Relaxed point defects in RbI7K2Tl2In2 (I4/mmm)

Each is one defect in a periodic cell, named by the atoms that it adds and removes. Nearby atoms may have rearranged, and its site needn't be the most stable one. Unless it was free, the lattice is the bulk crystal's, which may come from another functional.

One interstitial H atom (HI28In8K8Rb4Tl8, charge +1), loosely relaxed in r2SCAN:
57
Lattice="-10.0291 0 0 -5.0145 -10.0291 0 2.5073 -2.5073 24.8081" pbc="T T T"
Rb -9.962 -0.028 0.041
Rb -5.053 -0.028 0.097
Rb -10.07 -4.978 0.161
Rb -4.949 -5 0.163
I -5.074 -10.012 3.627
I -10.048 -10.024 3.71
In -12.54 -7.536 3.694
In -7.547 -7.521 3.673
I -10.045 -5.02 3.743
I -5.063 -5.027 3.736
In -7.521 -2.529 3.68
In -2.527 -2.5 3.693
I -7.518 -7.544 6.834
I -12.518 -7.536 7.016
I -7.501 -2.534 7.008
I -2.497 -2.522 7.005
K -4.991 -10.056 7.056
K -10.023 -10.052 7.182
K -10.024 -5.023 7.182
K -4.993 -5.032 7.186
I -5.046 -10.053 10.474
Tl -7.534 -7.558 10.606
Tl -2.527 -7.56 10.617
Tl -7.54 -2.535 10.618
Tl -2.522 -2.541 10.618
I -10.042 -10.064 10.674
I -10.042 -5.049 10.663
I -5.037 -5.042 10.66
Tl -4.999 -10.085 13.952
I -7.541 -7.566 14.021
I -2.486 -7.567 14.078
Tl -10.025 -5.058 14.144
I -7.499 -2.579 14.086
I -2.512 -2.567 14.087
Tl -10.027 -10.092 14.164
Tl -5.004 -5.069 14.165
I -5.007 -10.053 17.316
K -7.487 -7.565 17.545
K -2.52 -7.566 17.575
K -7.544 -2.52 17.611
K -2.459 -2.53 17.608
I -5.006 -5.02 17.744
I -10.01 -10.081 17.782
I 0.017 -5.08 17.783
H -5.047 -10.533 20.199
In -9.959 -10.289 21.166
I -7.29 -7.665 21.244
In -5.005 -4.877 21.176
In -0.029 -4.79 21.196
I -7.54 -2.653 21.161
I -2.541 -2.58 21.189
I -2.711 -7.715 21.252
In -5.019 -9.385 21.46
I -5.013 -10.022 24.218
I 0.01 -4.949 24.638
I -10.008 -10.035 24.673
I -4.997 -5.077 24.684

One interstitial H atom (HI28In8K8Rb4Tl8, charge -1), relaxed in r2SCAN:
57
Lattice="-10.0291 0 0 -5.0145 -10.0291 0 2.5073 -2.5073 24.8081" pbc="T T T"
Rb -5.038 -5.017 0.043
Rb -10.043 -5.016 0.064
Rb -9.961 -10.017 0.163
Rb -0.102 -0.017 0.153
H -7.517 -10.045 2.064
In -7.417 -8.184 3.064
In -2.635 -1.864 3.079
In -12.547 -7.269 3.634
I -5.012 -5.01 3.606
I -10.088 -4.941 3.626
In -7.545 -2.73 3.642
I -4.712 -10.11 3.78
I -10.322 -9.93 3.801
I -12.542 -7.514 7.141
K -10.033 -5.014 7.062
K -5.019 -5.015 7.055
I -7.523 -2.515 7.138
K -10.014 -10.029 7.189
K -5.047 -10.029 7.166
I -7.532 -7.525 7.233
I -2.52 -2.491 7.238
Tl -7.522 -7.524 10.641
Tl -2.509 -7.503 10.614
I -10.027 -5.012 10.612
I -5.017 -5.011 10.632
Tl -7.527 -2.529 10.618
Tl -2.507 -2.509 10.641
I -10.058 -10.035 10.704
I -4.989 -10.03 10.657
Tl -5.027 -10.031 14.131
Tl -10.034 -5.007 14.113
Tl -10.02 -10.024 14.192
I -7.527 -7.509 14.229
I -2.509 -7.526 14.172
Tl -5.017 -5.008 14.163
I -7.521 -2.502 14.187
I -2.519 -2.493 14.235
I -5.013 -10.033 17.589
I 0.002 -5.009 17.568
I -10.032 -10.03 17.719
K -7.523 -7.521 17.732
K -2.511 -7.518 17.685
I -5.018 -5.016 17.692
K -7.522 -2.509 17.724
K -2.51 -2.507 17.746
In -5.021 -10.014 21.122
In -0.009 -5.035 21.124
I -7.531 -7.521 21.201
I -2.52 -7.522 21.178
I -7.52 -2.513 21.244
In -10.043 -10.052 21.307
In -5.024 -4.987 21.291
I -2.529 -2.497 21.254
I -5.035 -9.97 24.39
I -0.026 -5.086 24.405
I -10.059 -10.072 24.737
I -5.016 -4.968 24.719

One interstitial H atom (HI28In8K8Rb4Tl8, atomic moments summing to 0.6 μB), loosely relaxed in r2SCAN:
57
Lattice="-10.0291 0 0 -5.0145 -10.0291 0 2.5073 -2.5073 24.8081" pbc="T T T"
Rb -10.129 -5.127 0.105
Rb -0.068 -0.155 0.088
I -7.625 -7.712 0.194
I -2.677 -2.585 0.261
H -2.053 -0.556 3.346
In -7.222 -8.488 3.514
In -2.806 -2.296 3.477
I -10.204 -9.954 3.61
I -14.175 -9.741 3.631
In -12.291 -7.14 3.58
I -4.83 -4.984 3.599
I -10.321 -4.038 3.624
In -7.394 -2.516 3.583
I -2.573 -2.355 6.912
I -12.52 -7.373 7.025
K -10.023 -4.894 7.04
I -7.51 -2.435 7.044
K -10.078 -9.917 7.09
K -4.984 -9.95 7.055
I -7.533 -7.474 7.085
K -5.049 -4.951 7.057
Tl -2.544 -2.452 10.529
I -10.056 -9.994 10.597
I -5.031 -10 10.604
Tl -7.541 -7.49 10.566
Tl -2.526 -7.466 10.586
I -10.059 -4.967 10.606
I -5.03 -4.969 10.568
Tl -7.531 -2.475 10.603
Tl -10.045 -10.02 14.122
Tl -5.036 -10.023 14.125
I -7.543 -7.522 14.141
I -2.523 -7.513 14.108
Tl -10.038 -5.012 14.124
Tl -5.043 -5.015 14.105
I -7.549 -2.497 14.126
I -2.519 -2.508 14.07
I -10.049 -10.035 17.621
K -2.528 -7.539 17.634
I -5.032 -5.047 17.6
K -2.545 -2.526 17.612
K -7.533 -7.546 17.673
K -7.515 -2.531 17.669
I -5.025 -10.065 17.758
I -0.015 -5.026 17.78
I -2.539 -7.547 21.129
I -2.504 -2.538 21.111
In -5.052 -10.117 21.182
In -10.084 -10.048 21.19
I -7.568 -7.552 21.194
In -5.077 -5.094 21.175
In -0.051 -5.043 21.169
I -7.586 -2.534 21.191
I -10.149 -10.101 24.604
I -5.109 -5.148 24.592
Rb -2.671 -2.597 24.744
Rb -2.652 -7.662 24.783
